Relaxed crystal structures

NiFeF6 (P-1), relaxed in r2SCAN+U:
{"group": "P-1", "cell": {"a": 5.004, "b": 4.897, "c": 5.206, "alpha": 90.14, "beta": 117.26, "gamma": 120.56}, "sites": [["Fe", "1a", 0, 0, 0], ["Ni", "1g", 0, 0.5, 0.5], ["F", "2i", 0.1215, 0.7405, 0.2574], ["F", "2i", 0.1289, 0.869, 0.7433], ["F", "2i", 0.5109, 0.6313, 0.7557]]}
